Relaxed structures: Fm-3m Na2Se(111) on F-43m CdS(110)

5 cells of Na2Se(111) on 4 of CdS(110), with [1-21] along [1-10]; the film is strained by +0.5% and −1.5% in the plane and +0.4% along its normal. The learned potential PET-MAD placed the film on the substrate, for up to three pairs of terminations. DFT then relaxed up to 6 Å on each side of the interface, with the rest of the substrate held and the rest of the film rigid, and the same atoms of each slab alone.

The interface (44 Cd, 50 Na, 44 S and 25 Se atoms), relaxed in r2SCAN+rVV10:
163
Lattice="-8.2902 0 0 -4.1451 -11.7241 0 0 0 53.76" pbc="T T F"
S -10.355 -10.134 6.587
S -6.21 -10.134 6.587
S -6.21 -4.272 6.587
S -2.065 -4.272 6.587
Cd -8.283 -11.281 7.236
Cd -4.138 -11.281 7.236
Cd -8.283 -5.42 7.236
Cd -4.138 -5.42 7.236
Cd -10.358 -8.759 8.684
Cd -6.213 -8.759 8.684
Cd -6.213 -2.897 8.684
Cd -2.067 -2.897 8.684
S -8.285 -7.306 8.853
S -4.14 -7.306 8.853
S -8.285 -1.444 8.853
S -4.14 -1.444 8.853
S -10.359 -10.213 10.825
S -6.214 -10.213 10.825
S -6.214 -4.351 10.825
S -2.069 -4.351 10.825
Cd -8.287 -11.676 10.919
Cd -4.142 -11.676 10.919
Cd -8.287 -5.814 10.919
Cd -4.142 -5.814 10.919
Cd -10.363 -8.793 12.929
Cd -6.218 -8.793 12.929
S -8.29 -7.327 12.929
S -4.145 -7.327 12.929
Cd -6.218 -2.931 12.929
Cd -2.073 -2.931 12.929
S -8.29 -1.466 12.929
S -4.145 -1.466 12.929
S -10.363 -10.258 15.002
S -6.218 -10.258 15.002
Cd -8.29 -5.862 15.002
Cd -4.145 -5.862 15.002
S -6.218 -4.396 15.002
S -2.072 -4.396 15.002
Cd -4.145 0 15.002
Cd 0 0 15.002
Cd -10.363 -8.793 17.074
Cd -6.218 -8.793 17.074
S -8.29 -7.327 17.074
S -4.145 -7.327 17.074
Cd -6.218 -2.931 17.074
Cd -2.073 -2.931 17.074
S -8.29 -1.466 17.074
S -4.145 -1.466 17.074
S -10.363 -10.258 19.147
S -6.218 -10.258 19.147
Cd -8.29 -5.862 19.147
Cd -4.145 -5.862 19.147
S -6.218 -4.396 19.147
S -2.072 -4.396 19.147
Cd -4.145 0 19.147
Cd 0 0 19.147
Cd -10.363 -8.793 21.219
Cd -6.218 -8.793 21.219
S -8.29 -7.327 21.219
S -4.145 -7.327 21.219
Cd -6.218 -2.931 21.219
Cd -2.073 -2.931 21.219
S -8.29 -1.466 21.219
S -4.145 -1.466 21.219
Cd -8.267 -11.664 23.207
Cd -8.298 -5.844 23.246
S -10.387 -10.288 23.273
S -6.171 -10.27 23.253
Cd -4.137 -5.837 23.303
S -6.226 -4.392 23.265
S -2.063 -4.37 23.3
Cd -8.294 -0.089 23.382
S -4.104 -1.498 25.221
Cd -10.409 -8.786 25.318
Cd -6.136 -8.732 25.277
S -8.286 -7.36 25.281
Cd -6.219 -2.864 25.306
S -4.108 -7.26 25.408
Cd -2.05 -2.977 25.439
S -8.295 -1.427 25.561
Cd -8.323 -11.324 26.776
Cd -8.211 -5.43 26.863
S -6.222 -10.203 27.284
S -6.078 -4.372 27.286
S -10.314 -10.083 27.468
S -2.062 -4.417 27.509
Cd -4.098 -11.499 27.615
Cd -4.119 -5.95 27.619
Na -1.577 -2.385 29.456
Na -5.793 -9.041 29.615
Na -9.625 -6.748 29.631
Na -9.65 -11.358 29.831
Na -5.743 -4.175 29.877
Se -4.214 -6.704 30.253
Se -4.24 -11.558 30.388
Se -4.207 -1.991 30.707
Se -8.353 -9.033 30.833
Se -8.375 -4.436 30.836
Na -11.124 -9.07 31.503
Na -6.936 -11.442 31.613
Na -2.813 -4.362 31.62
Na -6.991 -6.721 31.681
Na -7.018 -2.05 31.655
Na -4.223 -11.43 33.585
Na -8.37 -9.076 33.631
Na -4.211 -6.718 33.614
Na -8.374 -4.386 33.645
Na -4.222 -2.025 33.577
Se -6.975 -11.416 34.571
Se -11.12 -9.072 34.571
Se -6.975 -6.727 34.571
Se -2.83 -4.382 34.571
Se -6.975 -2.037 34.571
Na -9.73 -11.417 35.552
Na -5.585 -9.072 35.552
Na -9.73 -6.727 35.552
Na -5.585 -4.382 35.552
Na -1.44 -2.038 35.552
Na -6.983 -11.418 37.493
Na -11.128 -9.073 37.493
Na -6.983 -6.728 37.493
Na -2.838 -4.383 37.493
Na -6.983 -2.038 37.493
Se -9.739 -11.416 38.476
Se -5.594 -9.072 38.476
Se -9.739 -6.727 38.476
Se -5.594 -4.382 38.476
Se -1.448 -2.037 38.476
Na -4.203 -11.417 39.458
Na -8.348 -9.072 39.458
Na -4.203 -6.727 39.458
Na -8.348 -4.382 39.458
Na -4.203 -2.038 39.458
Na -9.746 -11.418 41.398
Na -5.601 -9.073 41.398
Na -9.746 -6.728 41.398
Na -5.601 -4.383 41.398
Na -1.456 -2.038 41.398
Se -4.212 -11.416 42.381
Se -8.357 -9.072 42.381
Se -4.212 -6.727 42.381
Se -8.357 -4.382 42.381
Se -4.212 -2.037 42.381
Na -6.97 -11.419 43.363
Na -11.115 -9.075 43.363
Na -6.97 -6.73 43.363
Na -2.825 -4.385 43.363
Na -6.97 -2.04 43.363
Na -4.21 -11.412 45.285
Na -8.356 -9.067 45.285
Na -4.21 -6.722 45.285
Na -8.356 -4.377 45.285
Na -4.21 -2.033 45.285
Se -6.971 -11.416 46.316
Se -11.116 -9.071 46.316
Se -6.971 -6.726 46.316
Se -2.825 -4.381 46.316
Se -6.971 -2.037 46.316
Na -9.729 -11.415 47.201
Na -5.584 -9.071 47.201
Na -9.729 -6.726 47.201
Na -5.584 -4.381 47.201
Na -1.439 -2.036 47.201

The strained slab of Fm-3m Na2Se(111) alone (50 Na and 25 Se atoms), relaxed in r2SCAN+rVV10:
75
Lattice="-8.2902 0 0 -4.1451 -11.7241 0 0 0 30.72" pbc="T T F"
Na -9.732 -11.416 6.643
Na -9.735 -6.726 6.641
Na -5.59 -4.381 6.641
Na -1.443 -2.037 6.643
Na -5.588 -9.069 6.651
Se -4.199 -11.414 7.524
Se -8.345 -9.069 7.526
Se -4.199 -6.723 7.524
Se -8.345 -4.379 7.526
Se -4.2 -2.035 7.526
Na -6.952 -11.417 8.544
Na -11.103 -9.072 8.545
Na -6.959 -6.724 8.546
Na -2.815 -4.379 8.549
Na -6.956 -2.037 8.546
Na -4.214 -11.415 10.463
Na -8.36 -9.07 10.466
Na -4.213 -6.723 10.463
Na -8.361 -4.381 10.462
Na -4.214 -2.035 10.47
Se -6.965 -11.413 11.449
Se -11.11 -9.068 11.449
Se -6.965 -6.723 11.449
Se -2.82 -4.379 11.449
Se -6.965 -2.034 11.449
Na -9.719 -11.413 12.431
Na -5.574 -9.069 12.431
Na -9.719 -6.724 12.431
Na -5.574 -4.379 12.431
Na -1.429 -2.034 12.431
Na -6.973 -11.414 14.372
Na -11.118 -9.069 14.372
Na -6.973 -6.725 14.372
Na -2.827 -4.38 14.372
Na -6.973 -2.035 14.372
Se -9.728 -11.413 15.355
Se -5.583 -9.068 15.355
Se -9.728 -6.723 15.355
Se -5.583 -4.379 15.355
Se -1.438 -2.034 15.355
Na -4.193 -11.413 16.336
Na -8.338 -9.069 16.336
Na -4.193 -6.724 16.336
Na -8.338 -4.379 16.336
Na -4.193 -2.034 16.336
Na -9.736 -11.414 18.277
Na -5.591 -9.069 18.277
Na -9.736 -6.725 18.277
Na -5.591 -4.38 18.277
Na -1.446 -2.035 18.277
Se -4.202 -11.413 19.26
Se -8.347 -9.068 19.26
Se -4.202 -6.723 19.26
Se -8.347 -4.379 19.26
Se -4.202 -2.034 19.26
Na -6.96 -11.416 20.242
Na -11.105 -9.071 20.242
Na -6.96 -6.726 20.242
Na -2.815 -4.381 20.242
Na -6.96 -2.037 20.242
Na -4.2 -11.408 22.164
Na -8.345 -9.064 22.164
Na -4.2 -6.719 22.164
Na -8.345 -4.374 22.164
Na -4.2 -2.029 22.164
Se -6.96 -11.412 23.194
Se -11.105 -9.068 23.194
Se -6.96 -6.723 23.194
Se -2.815 -4.378 23.194
Se -6.96 -2.033 23.194
Na -9.719 -11.412 24.079
Na -5.574 -9.067 24.079
Na -9.719 -6.722 24.079
Na -5.574 -4.378 24.079
Na -1.429 -2.033 24.079
